Relaxed structures from a DFT study of these cases:
- an O dangling bond (backed by two Hf) with added H near the interface of amorphous HfO2 on monolayer WSe2
- an O dangling bond (backed by two Hf) near the interface of amorphous HfO2 on monolayer WSe2

They can include metastable forms and reference structures, such as a clean host or a free molecule. Learned potentials proposed many of the starting structures, and made any amorphous part.

A periodic cell (H9Hf50O104Se32W16, charge -1), relaxed in r2SCAN+rVV10:
211
Lattice="13.1978 0 0 0 11.4296 0 0 0 20.1295" pbc="T T T"
Se 5.286 0.683 1.381
Se 6.924 3.483 1.538
Se 10.297 3.476 1.534
Se 5.255 6.383 1.524
Se 8.618 6.379 1.474
Se 10.307 9.222 1.544
Se 8.607 0.612 1.572
Se 11.939 0.649 1.573
Se 0.372 3.48 1.578
Se 3.647 3.452 1.618
Se 11.935 6.336 1.559
Se 1.994 6.354 1.586
Se 0.357 9.206 1.578
Se 3.598 9.301 1.629
Se 6.988 9.29 1.56
Se 2.015 0.601 1.652
W 6.958 5.461 3.147
W 5.313 2.389 3.236
W 11.912 2.542 3.245
W 8.631 2.551 3.18
W 0.356 5.383 3.245
W 3.654 5.425 3.221
W 10.251 5.397 3.181
W 11.912 8.243 3.231
W 5.295 8.297 3.178
W 8.668 8.253 3.179
W 10.31 11.098 3.227
W 6.8 11.25 3.22
W 1.985 2.527 3.275
W 1.969 8.251 3.258
W 0.32 11.082 3.279
W 3.824 11.226 3.268
Se 6.981 3.525 4.8
Se 5.321 6.396 4.81
Se 8.6 6.358 4.838
Se 6.978 9.255 4.821
Se 2.036 0.603 4.922
Se 8.603 0.643 4.854
Se 11.894 0.651 4.939
Se 0.341 3.497 4.931
Se 3.673 3.491 4.879
Se 10.234 3.511 4.868
Se 2 6.34 4.906
Se 11.879 6.332 4.891
Se 0.34 9.18 4.934
Se 3.677 9.244 4.891
Se 10.261 9.202 4.893
Se 5.4 0.714 5.149
H 2.92 5.889 7.038
H 5.868 6.739 6.965
H 8.521 7.156 7.235
O 5.498 3.486 7.278
H 0.406 0.381 7.473
O 3.538 6.14 7.746
O 0.17 10.895 7.7
O 0.968 2.099 7.773
O 6.142 6.399 7.834
O 10.956 2.582 7.856
Hf 5.979 1.704 7.958
O 8.455 7.77 7.984
O 2.857 9.407 8.216
O 4.054 0.988 8.294
O 7.963 1.457 8.538
O 13.123 5.074 8.499
Hf 12.724 3.195 8.598
O 1.088 7.709 8.556
Hf 4.998 4.771 8.668
O 11.985 8.696 8.926
O 6.066 11.14 8.905
O 10.75 6.438 9.021
Hf 2.418 1.913 9.081
O 3.199 3.813 9.136
Hf 0.707 9.702 9.091
Hf 3.018 7.55 9.164
Hf 10.065 8.306 9.292
Hf 4.106 10.515 9.285
Hf 9.995 2.057 9.409
Hf 6.863 7.518 9.432
O 5.029 8.539 9.387
Hf 12.812 6.725 9.571
O 5.751 2.892 9.686
O 9.899 11.28 9.72
O 8.8 3.766 9.841
O 2.122 11.412 9.794
O 8.168 9.228 9.861
Hf 7.819 11.245 9.87
O 6.453 5.56 10.078
O 11.86 1.352 10.197
O 0.893 2.991 10.217
O 11.336 3.654 10.337
O 4.039 6.005 10.292
Hf 9.993 5.278 10.552
O 1.636 6.245 10.629
O 2.285 9.049 10.648
O 8.832 7.04 10.706
Hf 7.196 3.169 10.935
O 13.098 10.584 10.924
Hf 2.478 4.381 11.005
O 8.335 1.407 11.143
O 3.175 2.106 11.133
O 13.151 8.048 11.227
O 10.525 9.001 11.221
Hf 11.221 11.133 11.306
O 11.656 6.076 11.391
O 4.279 10.787 11.362
O 6.445 7.846 11.581
O 7.053 10.509 11.679
Hf 12.724 2.673 11.779
Hf 1.742 10.979 11.84
Hf 5.323 6.059 11.886
Hf 8.479 8.771 12.069
Hf 1.742 7.748 12.159
O 6.8 4.565 12.336
O 6.254 1.963 12.387
O 0.985 4.226 12.405
O 4.019 4.513 12.362
Hf 4.357 1.308 12.473
O 9.476 4.642 12.486
O 3.864 7.783 12.464
O 11.254 1.306 12.618
Hf 5.305 9.376 12.59
O 0.765 1.23 12.651
Hf 11.728 7.66 12.679
H 10.379 4.584 12.883
O 9.364 10.653 12.891
Hf 7.634 0.513 13.141
O 1.403 9.493 13.173
O 11.844 3.727 13.334
O 2.951 0.157 13.391
O 9.757 8.044 13.523
O 0.443 7.134 13.634
O 5.596 11.288 13.623
O 8.624 2.272 13.719
O 7.187 8.948 13.709
O 11.949 9.503 13.722
O 3.638 2.465 14.044
Hf 7.874 4.189 14.008
O 5.266 6.243 14.04
Hf 0.117 5.063 14.144
Hf 10.594 2.373 14.226
O 7.976 6.194 14.204
O 11.465 6.18 14.164
O 2.612 5.648 14.45
Hf 1.833 1.493 14.499
Hf 4.183 4.357 14.466
O 4.838 8.993 14.602
O 0.678 3.103 14.836
Hf 10.257 9.969 14.795
O 6.171 3.813 14.977
O 7.671 0.042 15.127
O 10.494 0.569 15.105
Hf 6.66 7.556 15.107
Hf 0.355 9.314 15.123
O 9.653 4.235 15.177
Hf 9.771 6.474 15.197
Hf 3.52 7.326 15.194
O 1.161 11.232 15.467
Hf 5.583 10.756 15.589
O 2.206 8.691 15.753
O 10.206 8.297 15.998
O 11.493 2.579 16.107
O 13.179 5.136 16.14
O 11.939 10.163 16.178
O 5.186 7.12 16.376
O 2.247 2.078 16.504
O 4.174 4.012 16.54
O 7.958 6.926 16.492
O 13.137 7.836 16.623
O 6.644 9.393 16.618
O 6.018 1.134 16.695
O 8.074 2.863 16.795
O 3.966 11.09 16.804
Hf 0.219 3.189 16.916
O 9.535 10.638 16.949
Hf 8.21 0.775 17.018
Hf 6.135 3.36 17.026
O 2.949 6.534 16.975
Hf 11.39 0.56 17.058
O 10.163 5.828 17.137
Hf 10.077 3.713 17.27
Hf 1.912 0.114 17.427
O 0.042 1.156 17.613
Hf 12.403 6.154 17.831
Hf 1.72 7.96 17.792
O 9.909 1.653 17.917
Hf 10.587 8.984 17.885
O 6.439 5.115 17.964
Hf 3.16 3.107 18.123
O 11.884 4.117 18.134
Hf 4.702 6.41 18.178
O 1.388 9.891 18.269
O 1.365 3.742 18.404
Hf 8.113 6.395 18.356
Hf 5.026 0.512 18.501
O 7.257 0.019 18.602
O 5.185 2.606 18.636
Hf 6.946 9.395 18.63
O 8.79 8.393 18.666
O 3.067 1.124 18.806
O 0.812 6.58 18.839
O 11.381 7.527 18.829
O 11.444 10.668 18.767
O 8.946 4.52 18.91
O 6.398 7.439 18.89
O 3.595 7.991 18.91
O 3.58 4.962 19.133
O 5.133 10.043 19.109
H 4.064 8.832 19.168
H 2.679 5.294 19.322
H 12.274 10.603 19.259
H 8.466 3.954 19.534

A periodic cell (H9Hf50O104Se32W16, charge +1), relaxed in r2SCAN+rVV10:
211
Lattice="13.1978 0 0 0 11.4296 0 0 0 20.1295" pbc="T T T"
Se 8.675 0.675 1.545
Se 6.989 3.525 1.529
Se 10.337 3.522 1.547
Se 8.659 6.414 1.523
Se 2.026 0.663 1.623
Se 5.326 0.696 1.598
Se 11.967 0.677 1.589
Se 0.398 3.525 1.583
Se 3.658 3.498 1.605
Se 2.029 6.399 1.6
Se 5.296 6.392 1.553
Se 11.971 6.386 1.571
Se 0.399 9.252 1.593
Se 3.655 9.292 1.611
Se 7.019 9.278 1.556
Se 10.327 9.263 1.565
W 5.35 2.606 3.244
W 8.665 2.587 3.194
W 3.669 5.424 3.235
W 7.001 5.445 3.172
W 10.306 5.437 3.201
W 5.34 8.324 3.2
W 8.662 8.313 3.208
W 11.949 8.287 3.245
W 7.021 11.178 3.223
W 10.307 11.161 3.241
W 2.022 2.567 3.279
W 11.946 2.58 3.253
W 0.382 5.43 3.252
W 2.041 8.305 3.27
W 0.389 11.144 3.285
W 3.689 11.165 3.288
Se 7.04 3.564 4.847
Se 5.351 6.401 4.824
Se 8.642 6.391 4.842
Se 5.39 0.711 4.926
Se 8.66 0.703 4.892
Se 11.932 0.683 4.933
Se 0.372 3.542 4.934
Se 3.678 3.533 4.913
Se 10.28 3.55 4.885
Se 2.024 6.384 4.904
Se 11.922 6.381 4.912
Se 0.384 9.231 4.941
Se 3.716 9.241 4.927
Se 10.293 9.248 4.905
Se 7.004 9.257 4.871
Se 2.036 0.667 4.96
H 5.834 6.676 7.041
H 2.836 5.743 7.122
O 5.455 3.435 7.25
H 8.482 7.056 7.301
H 0.368 0.379 7.513
O 3.533 6.099 7.692
O 0.132 10.882 7.699
O 0.949 2.099 7.754
O 10.989 2.507 7.816
O 6.132 6.316 7.891
O 8.394 7.734 7.986
Hf 5.957 1.708 8.051
O 2.828 9.389 8.179
O 4.023 0.957 8.252
O 7.966 1.36 8.462
O 13.1 5.061 8.485
O 1.039 7.689 8.537
Hf 12.698 3.184 8.602
Hf 4.976 4.706 8.693
O 11.938 8.664 8.908
O 6.036 11.136 8.93
O 10.681 6.412 9.021
Hf 2.4 1.895 9.062
O 3.161 3.802 9.119
Hf 2.986 7.529 9.106
Hf 0.657 9.675 9.094
Hf 9.93 2.029 9.341
Hf 10.011 8.281 9.292
O 5.011 8.527 9.345
Hf 4.079 10.482 9.272
Hf 6.834 7.479 9.47
O 8.757 3.759 9.579
Hf 12.738 6.712 9.552
O 5.77 2.866 9.684
O 9.868 11.213 9.717
O 8.103 9.203 9.847
O 2.097 11.404 9.784
Hf 7.813 11.234 9.871
O 0.841 2.926 10.223
O 6.476 5.44 10.171
O 4.066 6.041 10.205
O 11.745 1.338 10.285
O 11.292 3.644 10.316
Hf 9.922 5.192 10.564
O 1.628 6.253 10.597
O 2.253 9.046 10.613
O 8.771 7.021 10.705
O 13.057 10.583 10.921
Hf 7.239 3.38 10.954
Hf 2.36 4.373 10.985
O 8.413 1.492 11.096
O 3.181 2.11 11.105
O 13.109 8.027 11.2
O 10.477 8.973 11.212
O 4.273 10.761 11.345
Hf 11.169 11.104 11.348
O 11.558 6.067 11.396
O 6.385 7.825 11.587
O 7.031 10.482 11.667
Hf 12.654 2.65 11.798
Hf 1.706 11.01 11.817
Hf 5.201 6.067 11.888
O 8.838 4.333 12.09
Hf 1.708 7.749 12.12
Hf 8.446 8.714 12.061
O 6.309 1.895 12.311
Hf 4.383 1.292 12.409
O 0.891 4.238 12.382
O 3.748 4.677 12.388
O 3.811 7.788 12.447
H 8.907 2.174 12.548
O 6.314 4.445 12.506
Hf 5.242 9.345 12.594
O 0.766 1.254 12.655
Hf 11.694 7.641 12.662
O 11.274 1.238 12.762
O 9.344 10.649 12.888
Hf 7.552 0.393 13.132
O 1.364 9.511 13.159
O 2.949 0.171 13.347
O 11.825 3.719 13.35
O 8.699 2.194 13.532
O 9.732 8.009 13.487
O 0.447 7.106 13.613
O 5.559 11.263 13.624
O 7.138 8.957 13.703
O 11.896 9.525 13.659
Hf 7.842 4.28 13.894
O 3.699 2.467 13.986
O 7.969 6.226 14.085
O 5.221 6.291 14.075
Hf 0.092 5.059 14.155
O 11.459 6.175 14.172
Hf 10.655 2.424 14.313
Hf 4.285 4.345 14.43
Hf 1.881 1.528 14.47
O 2.651 5.563 14.602
O 4.779 8.978 14.629
Hf 10.24 10.057 14.791
O 0.689 3.117 14.851
O 6.267 3.806 15.042
Hf 0.344 9.415 15.043
O 9.583 4.169 15.101
Hf 6.62 7.556 15.099
O 7.67 11.404 15.113
Hf 9.764 6.499 15.154
O 10.196 0.678 15.32
Hf 3.473 7.262 15.276
O 1.238 11.24 15.451
Hf 5.588 10.727 15.585
O 2.034 8.57 15.785
O 10.177 8.349 15.919
O 11.946 10.345 16.002
O 11.541 2.585 16.147
O 13.174 5.181 16.179
O 7.955 6.851 16.425
O 5.182 7.111 16.418
O 2.292 2.086 16.49
O 4.244 3.981 16.522
O 6.673 9.357 16.593
O 6.057 1.113 16.669
O 3.997 11.058 16.828
O 8.14 2.828 16.867
Hf 0.272 3.214 16.925
O 12.851 8.024 16.864
Hf 8.315 0.756 16.967
O 10.211 5.793 17.05
Hf 6.208 3.382 17.067
O 2.941 6.569 17.095
O 9.627 10.583 17.146
Hf 11.412 0.561 17.171
Hf 10.097 3.703 17.297
Hf 1.949 0.149 17.429
O 0.096 1.182 17.627
Hf 10.82 8.879 17.793
Hf 12.376 6.104 17.927
Hf 1.673 8.006 17.85
O 9.972 1.667 18.02
O 6.46 5.136 18.017
Hf 3.232 3.119 18.096
O 11.903 4.084 18.192
Hf 4.739 6.476 18.242
Hf 8.168 6.432 18.318
O 1.386 9.95 18.325
O 1.439 3.776 18.395
Hf 5.087 0.503 18.452
O 7.325 0.043 18.568
O 8.866 8.368 18.579
Hf 7.082 9.425 18.568
O 5.245 2.586 18.663
O 11.751 10.515 18.705
O 3.125 1.135 18.799
O 9.004 4.57 18.923
O 0.794 6.62 18.902
O 11.22 7.357 18.93
O 6.465 7.486 18.908
O 3.599 8.083 18.927
H 12.693 10.396 18.935
O 3.647 4.966 19.151
H 4.097 8.916 19.157
O 5.256 10.079 19.157
H 2.726 5.277 19.269
H 8.492 3.999 19.514

A periodic cell (H9Hf50O104Se32W16, charge +1), relaxed in r2SCAN+rVV10:
211
Lattice="13.1978 0 0 0 11.4296 0 0 0 20.1295" pbc="T T T"
Se 8.642 0.63 1.54
Se 6.956 3.481 1.52
Se 10.306 3.48 1.541
Se 5.264 6.35 1.543
Se 8.627 6.373 1.516
Se 1.992 0.62 1.62
Se 11.935 0.636 1.589
Se 5.293 0.653 1.593
Se 0.364 3.483 1.58
Se 3.624 3.455 1.594
Se 11.938 6.346 1.563
Se 1.993 6.359 1.591
Se 0.364 9.211 1.59
Se 3.619 9.249 1.602
Se 6.983 9.237 1.55
Se 10.295 9.222 1.564
W 8.634 2.544 3.186
W 11.914 2.539 3.25
W 5.317 2.564 3.236
W 0.35 5.39 3.247
W 3.634 5.382 3.224
W 6.967 5.403 3.163
W 10.273 5.394 3.195
W 11.916 8.244 3.242
W 5.304 8.281 3.192
W 8.628 8.271 3.202
W 6.987 11.136 3.219
W 10.274 11.12 3.239
W 1.991 2.525 3.274
W 2.007 8.261 3.265
W 0.357 11.102 3.284
W 3.656 11.123 3.283
Se 7.01 3.521 4.835
Se 8.607 6.348 4.835
Se 5.314 6.355 4.808
Se 11.899 0.642 4.931
Se 5.357 0.672 4.923
Se 8.625 0.662 4.888
Se 0.341 3.501 4.93
Se 3.648 3.493 4.907
Se 10.247 3.507 4.88
Se 1.995 6.341 4.902
Se 11.889 6.338 4.907
Se 0.352 9.187 4.938
Se 3.683 9.196 4.92
Se 6.968 9.213 4.865
Se 10.259 9.205 4.901
Se 2.005 0.626 4.957
H 5.753 6.785 6.993
O 5.487 3.458 7.262
H 2.738 5.711 7.274
H 8.519 7.068 7.265
H 0.38 0.386 7.515
O 3.498 6.107 7.725
O 0.157 10.884 7.69
O 0.951 2.097 7.769
O 6.074 6.408 7.826
O 10.979 2.528 7.87
Hf 5.961 1.715 8.04
O 8.441 7.72 7.977
O 2.856 9.391 8.2
O 4.036 0.971 8.264
O 7.953 1.439 8.535
O 13.138 5.084 8.458
Hf 12.723 3.216 8.611
O 1.083 7.702 8.554
Hf 4.971 4.763 8.661
O 11.977 8.678 8.92
O 6.057 11.126 8.892
O 10.745 6.421 9.01
Hf 2.401 1.896 9.079
O 3.179 3.8 9.12
Hf 0.689 9.691 9.095
Hf 3.01 7.543 9.174
Hf 10.053 8.288 9.287
Hf 4.096 10.498 9.277
Hf 10.003 2.025 9.431
Hf 6.851 7.493 9.433
O 5.014 8.525 9.386
Hf 12.803 6.718 9.567
O 5.733 2.866 9.694
O 9.898 11.242 9.741
O 8.806 3.741 9.834
O 8.152 9.199 9.836
O 2.11 11.396 9.782
Hf 7.824 11.217 9.864
O 6.449 5.519 10.052
O 0.874 2.967 10.225
O 11.802 1.331 10.308
O 11.35 3.65 10.322
O 4.039 5.979 10.28
Hf 9.992 5.261 10.545
O 1.637 6.235 10.625
O 2.277 9.036 10.64
O 8.817 7.014 10.696
Hf 7.206 3.161 10.935
O 13.092 10.574 10.929
Hf 2.462 4.362 11.01
O 8.343 1.392 11.135
O 3.17 2.092 11.12
O 13.144 8.036 11.223
O 10.509 8.964 11.215
O 11.651 6.067 11.382
O 4.266 10.775 11.351
Hf 11.207 11.083 11.37
O 6.434 7.819 11.563
O 7.057 10.487 11.663
Hf 12.713 2.642 11.814
Hf 1.743 10.974 11.833
Hf 5.312 6.034 11.879
Hf 8.466 8.736 12.06
Hf 1.726 7.736 12.157
O 6.794 4.548 12.329
O 6.252 1.944 12.363
O 0.973 4.223 12.408
O 4.002 4.498 12.364
O 3.853 7.763 12.436
Hf 4.354 1.298 12.465
O 9.473 4.618 12.474
Hf 5.286 9.351 12.568
O 0.786 1.229 12.656
Hf 11.713 7.646 12.673
O 11.298 1.223 12.751
H 10.375 4.543 12.872
O 9.367 10.642 12.881
Hf 7.629 0.496 13.119
O 1.395 9.492 13.173
O 2.955 0.145 13.39
O 11.832 3.703 13.352
O 9.742 8.025 13.513
O 0.434 7.141 13.649
O 5.596 11.273 13.595
O 8.606 2.257 13.705
O 7.157 8.921 13.687
O 11.915 9.526 13.665
O 3.646 2.453 14.043
Hf 7.876 4.176 14.001
O 5.252 6.229 14.026
Hf 0.11 5.054 14.152
O 7.974 6.18 14.184
O 11.462 6.167 14.156
Hf 10.57 2.352 14.265
Hf 1.847 1.487 14.5
Hf 4.185 4.347 14.47
O 2.608 5.634 14.469
O 4.805 8.979 14.588
Hf 10.242 10 14.79
O 0.698 3.109 14.85
O 6.177 3.814 14.979
Hf 6.646 7.526 15.079
Hf 0.337 9.342 15.084
O 7.671 11.376 15.101
O 9.655 4.22 15.172
Hf 9.769 6.471 15.178
Hf 3.495 7.311 15.209
O 10.227 0.619 15.275
Hf 5.592 10.731 15.547
O 1.193 11.217 15.476
O 2.137 8.65 15.769
O 10.212 8.315 15.961
O 11.517 2.548 16.12
O 11.925 10.276 16.055
O 13.181 5.154 16.157
O 5.179 7.089 16.361
O 2.264 2.065 16.514
O 4.189 3.993 16.544
O 7.962 6.923 16.466
O 6.034 1.129 16.629
O 6.64 9.355 16.583
O 13.013 7.94 16.724
O 8.1 2.853 16.789
O 3.99 11.062 16.808
Hf 8.267 0.765 16.938
Hf 0.237 3.189 16.921
Hf 6.158 3.351 17.021
O 2.94 6.548 17.006
Hf 11.386 0.551 17.139
O 10.169 5.825 17.12
O 9.555 10.587 17.124
Hf 10.091 3.704 17.273
Hf 1.917 0.118 17.438
O 0.062 1.157 17.634
Hf 1.701 7.984 17.806
Hf 12.394 6.135 17.87
Hf 10.675 8.916 17.855
O 9.924 1.666 17.973
O 6.447 5.11 17.969
Hf 3.187 3.093 18.122
O 11.894 4.104 18.151
Hf 4.718 6.429 18.178
Hf 8.136 6.395 18.322
O 1.379 9.912 18.326
Hf 5.059 0.485 18.424
O 1.394 3.735 18.413
O 7.272 0.034 18.533
O 5.223 2.568 18.638
Hf 7.025 9.404 18.55
O 8.831 8.361 18.659
O 11.65 10.546 18.733
O 3.103 1.106 18.812
O 8.964 4.523 18.913
O 0.815 6.593 18.858
O 11.317 7.434 18.906
O 6.424 7.457 18.88
O 3.614 8.034 18.893
H 12.576 10.412 19.001
O 3.603 4.963 19.136
H 4.107 8.867 19.136
O 5.221 10.063 19.157
H 2.687 5.286 19.257
H 8.444 3.935 19.478

A periodic cell (H9Hf50O104Se32W16, charge -1), relaxed in r2SCAN+rVV10:
211
Lattice="13.1978 0 0 0 11.4296 0 0 0 20.1295" pbc="T T T"
Se 7.022 3.526 1.541
Se 8.692 6.412 1.533
Se 2.057 0.666 1.618
Se 5.363 0.703 1.597
Se 8.707 0.678 1.551
Se 11.998 0.679 1.594
Se 0.431 3.529 1.591
Se 3.696 3.506 1.608
Se 10.367 3.525 1.556
Se 2.064 6.396 1.603
Se 5.33 6.386 1.56
Se 12.009 6.38 1.588
Se 0.429 9.251 1.591
Se 3.691 9.289 1.603
Se 7.05 9.279 1.556
Se 10.359 9.262 1.57
W 8.698 2.589 3.206
W 3.701 5.428 3.247
W 7.035 5.445 3.184
W 10.338 5.436 3.213
W 5.375 8.323 3.197
W 8.695 8.313 3.212
W 7.051 11.178 3.226
W 10.34 11.16 3.246
W 2.059 2.567 3.279
W 5.383 2.606 3.252
W 11.981 2.582 3.26
W 0.423 5.432 3.266
W 2.074 8.303 3.263
W 11.982 8.288 3.251
W 0.424 11.143 3.285
W 3.723 11.167 3.277
Se 5.383 6.406 4.833
Se 5.415 0.705 4.925
Se 8.691 0.7 4.897
Se 11.968 0.681 4.938
Se 0.414 3.537 4.942
Se 3.712 3.534 4.92
Se 10.316 3.549 4.898
Se 7.068 3.564 4.863
Se 2.062 6.397 4.917
Se 8.676 6.394 4.854
Se 11.959 6.383 4.924
Se 0.423 9.231 4.943
Se 3.751 9.244 4.907
Se 10.326 9.248 4.911
Se 7.034 9.256 4.874
Se 2.073 0.664 4.959
H 5.851 6.62 7.049
O 5.469 3.398 7.29
H 2.655 5.347 7.391
H 8.572 6.811 7.473
O 3.465 5.838 7.595
H 0.19 0.106 7.693
O 0.857 1.945 7.787
O 13.126 10.612 7.84
O 6.027 6.299 7.946
O 3.244 9.24 7.858
O 10.868 2.753 7.969
Hf 5.923 1.673 8.133
O 0.049 4.966 8.148
O 8.433 7.569 8.058
O 4.004 0.893 8.226
O 7.927 1.275 8.425
O 1.079 7.559 8.522
Hf 12.687 3.146 8.641
Hf 4.926 4.641 8.734
Hf 3.064 7.526 8.822
O 10.564 6.042 8.888
O 11.888 8.318 8.894
Hf 2.354 1.777 9.046
O 5.995 11.1 8.996
O 3.172 3.668 9.197
Hf 0.434 9.422 9.298
Hf 4.063 10.381 9.25
Hf 9.769 2.015 9.394
O 5.109 8.482 9.449
Hf 12.726 6.361 9.465
Hf 6.855 7.422 9.527
Hf 10.02 7.912 9.473
O 8.603 3.785 9.566
O 2.065 11.236 9.668
O 5.72 2.817 9.752
O 9.867 11.33 9.794
O 8.162 9.134 9.858
Hf 7.793 11.149 9.881
O 11.756 1.585 10.217
O 0.923 2.862 10.244
O 6.32 5.422 10.221
O 3.848 6.039 10.196
O 2.378 8.873 10.331
O 12.026 4.335 10.377
Hf 10.009 4.951 10.589
O 1.31 6.087 10.717
O 8.692 6.922 10.789
O 13.033 10.724 10.932
H 10.259 3.042 10.999
Hf 7.19 3.387 11.049
Hf 2.277 4.376 10.98
O 8.214 1.447 11.059
O 3.056 1.713 11.111
O 13.15 8.184 11.085
O 11.228 6.555 11.174
O 10.449 9.089 11.229
O 4.241 10.685 11.372
Hf 11.133 11.17 11.389
O 6.386 7.799 11.647
O 7.064 10.465 11.696
Hf 1.729 11.274 11.743
Hf 12.611 2.765 11.785
Hf 5.099 6.096 11.865
Hf 1.73 7.762 11.959
O 8.727 4.386 12.112
Hf 8.432 8.726 12.094
Hf 4.409 1.23 12.449
O 6.263 1.986 12.406
O 3.699 4.655 12.361
O 3.777 7.804 12.449
O 0.923 4.16 12.492
O 6.217 4.5 12.605
Hf 11.717 7.794 12.613
Hf 5.253 9.344 12.589
O 0.744 1.346 12.696
O 11.279 1.3 12.737
O 9.364 10.741 12.905
O 1.437 9.613 12.965
Hf 7.635 0.552 13.118
O 11.757 3.809 13.348
O 2.94 0.222 13.399
O 0.477 7.131 13.465
O 9.769 8.146 13.543
O 11.919 9.692 13.524
O 5.601 11.282 13.597
O 7.132 8.956 13.743
O 8.568 2.276 13.796
Hf 7.843 4.267 13.926
O 3.733 2.516 13.965
O 5.18 6.358 14.048
O 8.001 6.273 14.098
O 11.464 6.277 14.081
Hf 10.534 2.442 14.244
Hf 0.057 5.11 14.168
Hf 4.337 4.394 14.395
Hf 1.908 1.675 14.452
O 2.672 5.578 14.604
O 4.728 9.025 14.62
Hf 0.458 9.654 14.784
Hf 10.262 10.058 14.791
O 0.653 3.196 14.905
O 6.263 3.931 15.117
O 9.603 4.291 15.13
Hf 9.786 6.524 15.149
Hf 6.615 7.541 15.087
O 7.676 11.372 15.112
Hf 3.422 7.306 15.236
O 10.211 0.683 15.288
O 1.297 11.355 15.395
Hf 5.618 10.741 15.546
O 1.847 8.546 15.709
O 12.037 10.368 15.896
O 10.218 8.356 15.959
O 11.488 2.618 16.099
O 13.078 5.247 16.214
O 7.944 6.871 16.443
O 5.132 7.107 16.387
O 2.315 2.127 16.476
O 4.235 4.025 16.532
O 6.051 1.151 16.636
O 6.632 9.342 16.588
O 4.002 11.079 16.804
Hf 8.331 0.767 16.919
O 8.132 2.849 16.882
Hf 0.2 3.261 16.934
Hf 11.416 0.556 17.101
Hf 6.2 3.417 17.089
O 10.188 5.831 17.091
O 2.872 6.647 17.067
O 12.698 7.971 17.145
O 9.681 10.579 17.094
Hf 10.07 3.721 17.256
Hf 1.959 0.186 17.396
O 0.096 1.202 17.575
Hf 1.551 8.008 17.831
Hf 10.815 8.832 17.852
O 9.98 1.656 17.977
Hf 3.209 3.154 18.076
O 6.443 5.162 18.053
Hf 12.307 6.099 18.078
O 11.857 4.051 18.221
Hf 4.694 6.511 18.213
Hf 8.167 6.449 18.323
O 1.38 9.975 18.278
Hf 5.078 0.528 18.405
O 1.407 3.784 18.393
O 7.329 0.041 18.509
Hf 7.032 9.428 18.548
O 8.818 8.405 18.602
O 5.218 2.6 18.671
O 11.778 10.507 18.653
O 3.111 1.154 18.78
H 12.735 10.387 18.825
O 8.985 4.574 18.926
O 6.417 7.502 18.905
O 3.544 8.098 18.921
O 0.796 6.6 18.976
O 3.594 5.012 19.136
O 11.072 7.291 19.072
H 2.67 5.325 19.235
H 4.022 8.931 19.161
O 5.236 10.131 19.176
H 8.445 3.994 19.481
